Relaxed structures from a DFT study of O on N's site at the coherent twin boundary on (111) in BN (F-43m)

They can include metastable forms and reference structures, such as a clean host or a free molecule. Learned potentials proposed many of the starting structures, and made any amorphous part.

A guest at one site (B192N191O, charge +1), relaxed in r2SCAN:
384
Lattice="7.6573 -4.4209 0 0 8.8419 0 0 0 33.382" pbc="T T T"
N 3.828 -2.211 1.542
N 6.381 -2.211 1.542
N 0 0 1.542
N 2.552 0 1.542
N 5.104 0 1.542
N 1.276 2.21 1.542
N 3.828 2.21 1.542
N 6.381 2.21 1.542
N 0 4.421 1.542
N 2.552 4.421 1.542
N 5.104 4.421 1.542
N 1.276 6.631 1.542
B 5.104 -2.947 2.057
B 1.276 -0.737 2.057
B 3.828 -0.737 2.057
B 6.381 -0.737 2.057
B 0 1.473 2.057
B 2.552 1.473 2.057
B 5.104 1.473 2.057
B 1.276 3.684 2.057
B 3.828 3.684 2.057
B 6.381 3.684 2.057
B 0 5.894 2.057
B 2.552 5.894 2.057
N 5.104 -2.947 3.629
N 1.276 -0.737 3.628
N 3.828 -0.737 3.629
N 6.381 -0.737 3.629
N 0 1.474 3.628
N 2.552 1.474 3.629
N 5.104 1.473 3.629
N 1.276 3.684 3.629
N 3.828 3.684 3.629
N 6.381 3.684 3.628
N 0 5.894 3.629
N 2.552 5.894 3.629
B 6.38 -3.684 4.141
B 2.552 -1.474 4.141
B 5.104 -1.474 4.142
B 1.276 0.737 4.141
B 3.828 0.737 4.142
B 6.381 0.736 4.142
B 0 2.947 4.141
B 2.552 2.947 4.142
B 5.104 2.947 4.141
B 1.276 5.157 4.142
B 3.828 5.158 4.142
B 0 7.368 4.141
N 6.38 -3.684 5.714
N 2.552 -1.474 5.716
N 5.104 -1.474 5.716
N 1.276 0.737 5.714
N 3.828 0.737 5.716
N 6.381 0.737 5.716
N 0 2.947 5.716
N 2.552 2.947 5.716
N 5.104 2.947 5.716
N 1.276 5.158 5.716
N 3.828 5.158 5.716
N 0 7.368 5.714
B 3.828 -2.211 6.228
B 6.38 -2.21 6.226
B 0 0 6.221
B 2.552 0 6.226
B 5.104 0 6.228
B 1.276 2.211 6.226
B 3.828 2.21 6.228
B 6.38 2.21 6.226
B 0 4.421 6.228
B 2.552 4.421 6.228
B 5.104 4.421 6.226
B 1.276 6.631 6.226
N 3.828 -2.211 7.803
N 6.381 -2.211 7.803
N 0 0 7.798
N 2.551 0 7.803
N 5.104 0 7.804
N 1.275 2.21 7.803
N 3.828 2.21 7.803
N 6.381 2.211 7.803
N 0 4.421 7.803
N 2.552 4.421 7.804
N 5.105 4.42 7.803
N 1.276 6.632 7.803
B 5.103 -2.947 8.318
B 1.278 -0.738 8.307
B 3.828 -0.737 8.32
B 6.381 -0.737 8.32
B 0 1.476 8.307
B 2.553 1.474 8.318
B 5.104 1.473 8.32
B 1.276 3.684 8.32
B 3.828 3.684 8.32
B 6.379 3.683 8.307
B 0 5.893 8.318
B 2.552 5.894 8.32
N 5.102 -2.946 9.906
N 1.27 -0.734 9.911
N 3.825 -0.735 9.908
N 6.381 -0.741 9.908
N 0 1.467 9.911
N 2.554 1.475 9.906
N 5.108 1.475 9.908
N 1.276 3.68 9.908
N 3.832 3.686 9.908
N 6.386 3.687 9.911
N 0 5.892 9.906
N 2.548 5.896 9.908
B 0 0 10.34
B 3.824 -2.208 10.426
B 6.373 -2.211 10.422
B 2.555 0.006 10.422
B 5.104 0 10.426
B 1.283 2.21 10.422
B 3.833 2.213 10.426
B 6.385 2.204 10.422
B 0 4.415 10.426
B 2.552 4.421 10.426
B 5.101 4.427 10.422
B 1.272 6.625 10.422
N 3.823 -2.208 11.994
N 6.382 -2.219 11.994
O 0 0 11.992
N 2.544 0.003 11.994
N 5.104 0 11.993
N 1.275 2.202 11.994
N 3.834 2.213 11.994
N 6.388 2.215 11.994
N 0 4.415 11.994
N 2.552 4.421 11.993
N 5.112 4.424 11.994
N 1.269 6.636 11.994
B 6.314 -3.646 12.543
B 2.552 -1.474 12.523
B 5.095 -1.468 12.521
B 3.838 0.742 12.521
B 6.381 0.725 12.521
B 1.342 0.775 12.543
B 0 2.947 12.523
B 5.104 2.947 12.523
B 2.562 2.952 12.521
B 1.276 5.146 12.521
B 3.819 5.163 12.521
B 0 7.291 12.543
N 6.383 -3.686 14.066
N 2.551 -1.473 14.076
N 5.103 -1.473 14.076
N 1.274 0.735 14.066
N 3.83 0.738 14.076
N 6.381 0.735 14.076
N 0 2.946 14.076
N 2.554 2.948 14.076
N 5.105 2.947 14.076
N 1.275 5.156 14.076
N 3.827 5.159 14.076
N 0 7.371 14.066
B 5.095 -2.942 14.608
B 1.282 -0.741 14.603
B 3.829 -0.736 14.606
B 6.379 -0.737 14.606
B 0 1.48 14.603
B 2.561 1.479 14.608
B 5.106 1.473 14.606
B 1.277 3.683 14.606
B 3.828 3.685 14.606
B 6.375 3.68 14.603
B 0 5.884 14.608
B 2.551 5.894 14.606
N 5.105 -2.948 16.155
N 1.275 -0.737 16.152
N 3.828 -0.737 16.156
N 6.381 -0.737 16.156
N 0 1.473 16.152
N 2.552 1.473 16.155
N 5.105 1.473 16.156
N 1.276 3.684 16.156
N 3.829 3.684 16.156
N 6.381 3.684 16.152
N 0 5.895 16.155
N 2.552 5.894 16.156
B 3.827 -2.21 16.686
B 6.381 -2.21 16.685
B 0 0 16.683
B 2.553 0 16.685
B 5.105 0 16.686
B 1.276 2.211 16.685
B 3.829 2.211 16.686
B 6.38 2.21 16.685
B 0 4.42 16.686
B 2.552 4.421 16.686
B 5.104 4.421 16.685
B 1.276 6.631 16.685
N 3.828 -2.211 18.237
N 6.381 -2.211 18.236
N 0 0 18.235
N 2.552 0 18.236
N 5.105 0 18.237
N 1.276 2.21 18.236
N 3.828 2.21 18.237
N 6.381 2.211 18.236
N 0 4.421 18.237
N 2.552 4.421 18.237
N 5.105 4.421 18.236
N 1.276 6.632 18.236
B 6.381 -3.684 18.765
B 2.552 -1.474 18.765
B 5.105 -1.474 18.765
B 1.276 0.737 18.765
B 3.828 0.737 18.765
B 6.381 0.737 18.765
B 0 2.947 18.765
B 2.552 2.947 18.765
B 5.105 2.947 18.765
B 1.276 5.158 18.765
B 3.828 5.157 18.765
B 0 7.368 18.765
N 6.381 -3.684 20.318
N 2.552 -1.474 20.318
N 5.105 -1.474 20.319
N 1.276 0.737 20.318
N 3.828 0.737 20.319
N 6.381 0.737 20.319
N 0 2.947 20.318
N 2.552 2.947 20.319
N 5.105 2.947 20.318
N 1.276 5.158 20.319
N 3.828 5.157 20.319
N 0 7.368 20.318
B 5.105 -2.948 20.845
B 1.276 -0.737 20.845
B 3.828 -0.737 20.845
B 6.381 -0.737 20.845
B 0 1.473 20.845
B 2.552 1.473 20.845
B 5.104 1.473 20.845
B 1.276 3.684 20.845
B 3.828 3.684 20.845
B 6.381 3.684 20.845
B 0 5.895 20.845
B 2.552 5.894 20.845
N 5.105 -2.948 22.401
N 1.276 -0.737 22.401
N 3.828 -0.737 22.401
N 6.381 -0.737 22.401
N 0 1.473 22.401
N 2.552 1.473 22.401
N 5.104 1.473 22.401
N 1.276 3.684 22.401
N 3.828 3.684 22.401
N 6.381 3.684 22.401
N 0 5.894 22.401
N 2.552 5.894 22.401
B 3.828 -2.211 22.926
B 6.381 -2.211 22.926
B 0 0 22.926
B 2.552 0 22.926
B 5.105 0 22.926
B 1.276 2.21 22.926
B 3.828 2.21 22.926
B 6.381 2.21 22.926
B 0 4.421 22.926
B 2.552 4.421 22.926
B 5.105 4.421 22.926
B 1.276 6.631 22.926
N 3.828 -2.211 24.483
N 6.381 -2.211 24.483
N 0 0 24.483
N 2.552 0 24.483
N 5.104 0 24.483
N 1.276 2.21 24.483
N 3.828 2.21 24.483
N 6.381 2.21 24.483
N 0 4.421 24.483
N 2.552 4.421 24.483
N 5.104 4.421 24.483
N 1.276 6.631 24.483
B 6.381 -3.684 25.011
B 2.552 -1.474 25.011
B 5.104 -1.474 25.011
B 1.276 0.737 25.011
B 3.828 0.737 25.011
B 6.381 0.737 25.011
B 0 2.947 25.011
B 2.552 2.947 25.011
B 5.104 2.947 25.011
B 1.276 5.158 25.011
B 3.828 5.158 25.011
B 0 7.368 25.011
N 6.381 -3.684 26.583
N 2.552 -1.474 26.583
N 5.104 -1.474 26.583
N 1.276 0.737 26.583
N 3.828 0.737 26.583
N 6.381 0.737 26.583
N 0 2.947 26.583
N 2.552 2.947 26.583
N 5.104 2.947 26.583
N 1.276 5.158 26.583
N 3.828 5.158 26.583
N 0 7.368 26.583
B 3.828 -2.211 27.108
B 6.381 -2.211 27.108
B 0 0 27.108
B 2.552 0 27.108
B 5.104 0 27.108
B 1.276 2.21 27.108
B 3.828 2.21 27.108
B 6.381 2.21 27.108
B 0 4.421 27.108
B 2.552 4.421 27.108
B 5.104 4.421 27.108
B 1.276 6.631 27.108
N 3.828 -2.211 28.669
N 6.381 -2.211 28.669
N 0 0 28.669
N 2.552 0 28.669
N 5.104 0 28.669
N 1.276 2.21 28.669
N 3.828 2.21 28.669
N 6.381 2.21 28.669
N 0 4.421 28.669
N 2.552 4.421 28.669
N 5.104 4.421 28.669
N 1.276 6.631 28.669
B 5.104 -2.948 29.189
B 1.276 -0.737 29.189
B 3.828 -0.737 29.189
B 6.381 -0.737 29.189
B 0 1.473 29.189
B 2.552 1.473 29.189
B 5.104 1.473 29.189
B 1.276 3.684 29.189
B 3.828 3.684 29.189
B 6.381 3.684 29.189
B 0 5.894 29.189
B 2.552 5.894 29.189
N 5.104 -2.948 30.754
N 1.276 -0.737 30.754
N 3.828 -0.737 30.754
N 6.381 -0.737 30.754
N 0 1.473 30.754
N 2.552 1.473 30.754
N 5.104 1.473 30.754
N 1.276 3.684 30.754
N 3.828 3.684 30.754
N 6.381 3.684 30.754
N 0 5.894 30.754
N 2.552 5.894 30.754
B 6.381 -3.684 31.272
B 2.552 -1.474 31.272
B 5.104 -1.474 31.272
B 1.276 0.737 31.272
B 3.828 0.737 31.272
B 6.381 0.737 31.272
B 0 2.947 31.272
B 2.552 2.947 31.272
B 5.104 2.947 31.272
B 1.276 5.158 31.272
B 3.828 5.158 31.272
B 0 7.368 31.272
N 6.381 -3.684 32.839
N 2.552 -1.474 32.839
N 5.104 -1.474 32.839
N 1.276 0.737 32.839
N 3.828 0.737 32.839
N 6.381 0.737 32.839
N 0 2.947 32.839
N 2.552 2.947 32.839
N 5.104 2.947 32.839
N 1.276 5.157 32.839
N 3.828 5.158 32.839
N 0 7.368 32.839
B 3.828 -2.211 33.355
B 6.381 -2.211 33.355
B 0 0 33.355
B 2.552 0 33.355
B 5.104 0 33.355
B 1.276 2.21 33.355
B 3.828 2.21 33.355
B 6.381 2.21 33.355
B 0 4.421 33.355
B 2.552 4.421 33.355
B 5.104 4.421 33.355
B 1.276 6.631 33.355

A guest at one site (B192N191O, charge +1), relaxed in r2SCAN:
384
Lattice="7.6573 -4.4209 0 0 8.8419 0 0 0 33.382" pbc="T T T"
N 0 0 1.549
N 2.553 0 1.549
N 1.277 2.211 1.549
N 3.83 -2.211 1.551
N 6.383 -2.212 1.551
N 5.106 -0.001 1.551
N 3.828 2.209 1.551
N 6.38 2.21 1.551
N 0.001 4.422 1.551
N 2.553 4.422 1.551
N 5.104 4.42 1.551
N 1.277 6.633 1.551
B 3.832 -0.739 2.061
B 6.383 -0.737 2.064
B 0 1.474 2.051
B 2.554 1.474 2.051
B 5.105 1.472 2.064
B 1.277 3.687 2.061
B 3.827 3.684 2.064
B 6.379 3.682 2.061
B -0.001 5.896 2.064
B 2.554 5.896 2.064
B 5.106 5.893 2.064
B 1.277 8.104 2.051
N 5.109 -2.95 3.639
N 1.277 -0.73 3.642
N 3.831 -0.738 3.637
N 6.385 -0.739 3.639
N 0.007 1.47 3.642
N 2.546 1.47 3.642
N 5.102 1.471 3.639
N 1.277 3.687 3.637
N 3.825 3.682 3.639
N 6.379 3.682 3.637
N 0 5.899 3.639
N 2.553 5.899 3.639
B 1.277 0.737 4.068
B 2.56 -1.473 4.151
B 5.11 -1.477 4.155
B 3.832 0.73 4.151
B 6.381 0.737 4.154
B 5.1 2.944 4.155
B 7.65 2.948 4.151
B 0.005 2.953 4.151
B 2.548 2.953 4.151
B 1.277 5.163 4.155
B 3.829 5.157 4.154
B 6.378 5.151 4.151
N 6.39 -3.688 5.724
N 2.552 -1.465 5.724
N 5.111 -1.477 5.723
O 1.277 0.737 5.725
N 3.821 0.733 5.724
N 6.381 0.737 5.723
N 0.007 2.942 5.724
N 2.546 2.942 5.724
N 5.1 2.944 5.723
N 1.277 5.164 5.723
N 3.829 5.157 5.723
N 0.001 7.377 5.724
B 3.839 -2.216 6.25
B 6.381 -2.211 6.252
B 2.619 -0.038 6.272
B 5.115 -0.006 6.25
B 3.829 2.21 6.252
B 6.372 2.205 6.25
B 1.277 2.287 6.272
B 0.001 4.432 6.25
B 2.553 4.432 6.25
B 5.096 4.415 6.25
B 7.592 4.382 6.272
B 1.277 6.631 6.252
N 3.831 -2.211 7.805
N 6.382 -2.211 7.804
N 0.002 0.001 7.796
N 2.551 0.001 7.796
N 5.107 -0.001 7.805
N 1.277 2.208 7.796
N 3.828 2.21 7.804
N 6.38 2.21 7.805
N 0.001 4.422 7.805
N 2.552 4.422 7.805
N 5.104 4.419 7.805
N 1.277 6.632 7.804
B 7.652 -2.944 8.337
B 3.838 -0.743 8.341
B 6.383 -0.736 8.339
B 2.559 1.477 8.337
B 5.106 1.472 8.339
B 7.656 1.474 8.339
B 1.277 3.695 8.341
B 3.828 3.685 8.339
B 6.372 3.678 8.341
B 2.554 5.895 8.339
B 5.105 5.893 8.339
B 1.277 8.098 8.337
N 5.105 -2.948 9.902
N 1.277 -0.737 9.897
N 3.829 -0.737 9.9
N 6.382 -0.737 9.902
N 0.001 1.473 9.897
N 2.552 1.473 9.897
N 5.105 1.473 9.902
N 1.277 3.684 9.9
N 3.829 3.684 9.902
N 6.382 3.684 9.9
N 0 5.894 9.902
N 2.553 5.894 9.902
B 3.829 -2.211 10.435
B 6.381 -2.21 10.434
B 0 0 10.432
B 2.553 0 10.432
B 5.106 0 10.435
B 1.277 2.21 10.432
B 3.83 2.211 10.434
B 6.382 2.21 10.435
B 0 4.421 10.435
B 2.554 4.421 10.435
B 5.105 4.421 10.435
B 1.277 6.63 10.434
N 3.829 -2.211 11.985
N 6.382 -2.211 11.984
N 0.001 0 11.983
N 2.553 0 11.983
N 5.105 0 11.985
N 1.277 2.21 11.983
N 3.829 2.21 11.984
N 6.381 2.21 11.985
N 0.001 4.421 11.985
N 2.553 4.421 11.985
N 5.105 4.421 11.985
N 1.277 6.632 11.984
B 6.382 -3.684 12.513
B 2.553 -1.474 12.513
B 5.105 -1.474 12.513
B 1.277 0.737 12.512
B 3.829 0.737 12.513
B 6.381 0.737 12.513
B 0 2.947 12.513
B 2.553 2.947 12.513
B 5.105 2.947 12.513
B 1.277 5.158 12.513
B 3.829 5.158 12.513
B 0 7.368 12.513
N 6.382 -3.684 14.066
N 2.553 -1.474 14.066
N 5.105 -1.474 14.066
N 1.277 0.737 14.066
N 3.829 0.736 14.066
N 6.381 0.737 14.066
N 0.001 2.947 14.066
N 2.553 2.947 14.066
N 5.105 2.947 14.066
N 1.277 5.158 14.066
N 3.829 5.158 14.066
N 0 7.368 14.066
B 5.105 -2.948 14.593
B 1.277 -0.737 14.593
B 3.829 -0.737 14.593
B 6.382 -0.737 14.593
B 0 1.473 14.593
B 2.553 1.473 14.593
B 5.105 1.473 14.593
B 1.277 3.684 14.593
B 3.829 3.684 14.593
B 6.381 3.684 14.593
B 0 5.894 14.593
B 2.553 5.894 14.593
N 5.105 -2.948 16.149
N 1.277 -0.737 16.149
N 3.829 -0.737 16.149
N 6.382 -0.737 16.149
N 0 1.473 16.149
N 2.553 1.473 16.149
N 5.105 1.473 16.149
N 1.277 3.684 16.149
N 3.829 3.684 16.149
N 6.381 3.684 16.149
N 0 5.894 16.149
N 2.553 5.894 16.149
B 3.829 -2.211 16.674
B 6.382 -2.211 16.674
B 0 0 16.674
B 2.553 0 16.674
B 5.105 0 16.674
B 1.277 2.21 16.674
B 3.829 2.21 16.674
B 6.381 2.21 16.674
B 0 4.421 16.674
B 2.553 4.421 16.674
B 5.105 4.421 16.674
B 1.277 6.631 16.674
N 3.829 -2.211 18.232
N 6.382 -2.211 18.231
N 0 0 18.231
N 2.553 0 18.231
N 5.105 0 18.232
N 1.277 2.21 18.231
N 3.829 2.21 18.231
N 6.381 2.21 18.232
N 0 4.421 18.232
N 2.553 4.421 18.232
N 5.105 4.421 18.232
N 1.277 6.631 18.231
B 6.381 -3.684 18.755
B 2.553 -1.474 18.755
B 5.105 -1.474 18.755
B 1.277 0.737 18.755
B 3.829 0.737 18.755
B 6.381 0.737 18.755
B 0 2.947 18.755
B 2.553 2.947 18.755
B 5.105 2.947 18.755
B 1.277 5.158 18.755
B 3.829 5.158 18.755
B 0 7.368 18.755
N 6.381 -3.684 20.315
N 2.553 -1.474 20.315
N 5.105 -1.474 20.315
N 1.277 0.737 20.315
N 3.829 0.737 20.315
N 6.381 0.737 20.315
N 0 2.947 20.315
N 2.553 2.947 20.315
N 5.105 2.947 20.315
N 1.277 5.158 20.315
N 3.829 5.158 20.315
N 0 7.368 20.315
B 5.105 -2.948 20.837
B 1.277 -0.737 20.837
B 3.829 -0.737 20.837
B 6.381 -0.737 20.837
B 0 1.473 20.837
B 2.553 1.473 20.837
B 5.105 1.473 20.837
B 1.277 3.684 20.837
B 3.829 3.684 20.837
B 6.381 3.684 20.837
B 0 5.894 20.837
B 2.553 5.894 20.837
N 5.105 -2.948 22.399
N 1.277 -0.737 22.399
N 3.829 -0.737 22.399
N 6.381 -0.737 22.399
N 0 1.473 22.399
N 2.553 1.473 22.399
N 5.105 1.473 22.399
N 1.277 3.684 22.399
N 3.829 3.684 22.399
N 6.381 3.684 22.399
N 0 5.894 22.399
N 2.553 5.894 22.399
B 3.829 -2.211 22.918
B 6.381 -2.211 22.918
B 0 0 22.918
B 2.553 0 22.918
B 5.105 0 22.918
B 1.277 2.21 22.918
B 3.829 2.21 22.918
B 6.381 2.21 22.918
B 0 4.421 22.918
B 2.553 4.421 22.918
B 5.105 4.421 22.918
B 1.277 6.631 22.918
N 3.829 -2.211 24.483
N 6.381 -2.211 24.483
N 0 0 24.483
N 2.553 0 24.483
N 5.105 0 24.483
N 1.277 2.21 24.483
N 3.829 2.21 24.483
N 6.381 2.21 24.483
N 0 4.421 24.483
N 2.553 4.421 24.483
N 5.105 4.421 24.483
N 1.277 6.631 24.483
B 6.381 -3.684 25.005
B 2.553 -1.474 25.005
B 5.105 -1.474 25.005
B 1.277 0.737 25.005
B 3.829 0.737 25.005
B 6.381 0.737 25.005
B 0 2.947 25.005
B 2.553 2.947 25.005
B 5.105 2.947 25.005
B 1.277 5.158 25.005
B 3.829 5.158 25.005
B 0 7.368 25.005
N 6.381 -3.684 26.584
N 2.553 -1.474 26.584
N 5.105 -1.474 26.584
N 1.277 0.737 26.584
N 3.829 0.737 26.584
N 6.381 0.737 26.584
N 0 2.947 26.584
N 2.553 2.947 26.584
N 5.105 2.947 26.584
N 1.277 5.158 26.584
N 3.829 5.158 26.584
N 0 7.368 26.584
B 3.829 -2.211 27.103
B 6.381 -2.211 27.103
B 0 0 27.103
B 2.553 0 27.103
B 5.105 0 27.103
B 1.277 2.21 27.103
B 3.829 2.21 27.103
B 6.381 2.21 27.103
B 0 4.421 27.103
B 2.553 4.421 27.103
B 5.105 4.421 27.103
B 1.277 6.631 27.103
N 3.829 -2.211 28.672
N 6.381 -2.211 28.672
N 0 0 28.672
N 2.553 0 28.672
N 5.105 0 28.672
N 1.277 2.21 28.672
N 3.829 2.21 28.672
N 6.381 2.21 28.672
N 0 4.421 28.672
N 2.553 4.421 28.672
N 5.105 4.421 28.672
N 1.277 6.631 28.672
B 5.105 -2.948 29.186
B 1.277 -0.737 29.186
B 3.829 -0.737 29.186
B 6.381 -0.737 29.186
B 0 1.473 29.186
B 2.553 1.473 29.186
B 5.105 1.473 29.186
B 1.277 3.684 29.186
B 3.829 3.684 29.186
B 6.381 3.684 29.186
B 0 5.894 29.186
B 2.553 5.894 29.186
N 5.105 -2.948 30.758
N 1.277 -0.737 30.758
N 3.829 -0.737 30.758
N 6.381 -0.737 30.758
N 0 1.473 30.758
N 2.553 1.473 30.758
N 5.105 1.473 30.758
N 1.277 3.684 30.758
N 3.829 3.684 30.758
N 6.381 3.684 30.758
N 0 5.894 30.758
N 2.553 5.894 30.758
B 6.381 -3.684 31.271
B 2.553 -1.474 31.271
B 5.105 -1.474 31.271
B 1.277 0.737 31.27
B 3.829 0.737 31.271
B 6.381 0.737 31.271
B 0 2.947 31.271
B 2.553 2.947 31.271
B 5.105 2.947 31.271
B 1.277 5.158 31.271
B 3.829 5.158 31.271
B 0 7.368 31.271
N 6.381 -3.684 32.845
N 2.553 -1.474 32.845
N 5.106 -1.474 32.845
N 1.277 0.737 32.844
N 3.829 0.736 32.845
N 6.381 0.737 32.845
N 0 2.947 32.845
N 2.553 2.947 32.845
N 5.105 2.947 32.845
N 1.277 5.158 32.845
N 3.829 5.158 32.845
N 0 7.368 32.845
B 3.83 -2.211 33.357
B 6.382 -2.211 33.356
B 0 -0.001 33.354
B 2.554 -0.001 33.354
B 5.106 -0.001 33.357
B 1.277 2.211 33.354
B 3.829 2.21 33.356
B 6.381 2.21 33.357
B 0 4.421 33.357
B 2.553 4.421 33.357
B 5.105 4.42 33.357
B 1.277 6.631 33.356
